Relaxed structures: In0.0625Ga0.9375As/Al0.0625Ga0.9375As0.75Sb0.25 on GaAs(001)

Each layer is strained to the substrate's lattice, and an alloy is one quasirandom cell.

A superlattice of the two layers (Al2As43Ga44In2Sb5), relaxed in r2SCAN:
96
Lattice="7.9917 0 0 0 7.9917 0 0 0 34.7211" pbc="T T T"
In 7.971 0.002 0.692
Ga 0.005 3.998 0.652
Ga 3.991 4.007 0.692
Ga 4.016 7.978 0.728
As 1.989 4.002 2.112
As 6.003 4.003 2.106
As 2.078 7.989 2.198
As 5.911 7.989 2.235
Ga 2.009 2.016 3.567
Ga 5.981 2.028 3.577
Ga 2.006 5.979 3.576
Ga 5.985 5.968 3.585
As 0.001 2.004 4.981
As 3.992 2.017 4.999
As 0.001 5.991 4.99
As 3.993 5.978 5.002
Ga 3.995 0.002 6.407
Ga 7.99 0.003 6.41
Ga 0 3.995 6.413
Ga 3.993 3.997 6.41
As 1.998 0.002 7.834
As 5.991 0.002 7.835
As 2.01 3.997 7.814
As 5.979 3.997 7.815
Ga 2.014 2.016 9.239
Ga 5.975 2.013 9.243
Ga 2.013 5.979 9.238
Ga 5.976 5.981 9.242
As 0.001 2.09 10.609
As 0 5.906 10.61
As 3.992 2.001 10.693
As 3.991 5.994 10.69
In 0.013 0.003 12.121
Ga 3.986 0.001 12.116
Ga 3.996 3.998 12.122
Ga 7.989 3.997 12.119
As 2.094 0.001 13.644
As 5.9 0.002 13.603
As 1.998 3.997 13.551
As 5.99 3.996 13.555
Ga 2.017 2.023 15.012
Ga 5.971 1.997 14.989
Ga 2.017 5.972 15.012
Ga 5.974 5.998 14.986
As 4.006 2.002 16.444
As 7.978 1.977 16.397
As 4.007 5.991 16.441
As 7.979 6.015 16.393
Ga 4.07 3.998 17.833
Ga 7.913 3.999 17.77
Al 0.007 7.987 17.858
Ga 3.989 7.99 17.879
Sb 1.978 4.002 19.333
As 6.009 3.999 19.282
As 1.988 7.989 19.326
As 6.003 7.986 19.273
Ga 6.007 1.991 20.688
Ga 5.995 5.998 20.707
Ga 1.986 1.911 20.839
Ga 1.994 6.084 20.856
As 4.049 1.98 22.15
As 7.938 1.98 22.201
As 4.046 6.007 22.197
As 7.936 6.011 22.205
Ga 4.094 0.022 23.6
Ga 7.884 -0.001 23.635
Ga 4.076 3.967 23.577
Ga 7.9 3.995 23.615
Sb 2.008 0.017 25.136
As 5.973 0.017 25.118
Sb 2.012 3.973 25.139
As 5.97 3.972 25.115
Ga 5.931 6.004 26.5
Ga 5.989 1.978 26.585
Ga 2.108 5.992 26.718
Ga 1.992 1.993 26.795
As 4.053 1.97 28.105
As 7.926 1.964 28.126
As 4.083 6.023 28.103
Sb 7.947 6.01 28.127
Ga 4.112 3.995 29.462
Ga 4.036 0.006 29.596
Ga 7.87 3.896 29.593
Al 7.972 0.096 29.702
Sb 2.042 3.98 30.999
As 2.031 0.024 31.059
As 5.975 0.018 31.105
As 5.941 3.973 31.058
Ga 5.941 2.012 32.524
Ga 5.967 5.976 32.483
Ga 2.022 6.061 32.529
Ga 2.054 1.94 32.571
As 7.983 2.074 33.876
As 7.98 5.922 33.872
As 4.009 1.981 34.031
As 4.005 6.009 33.979
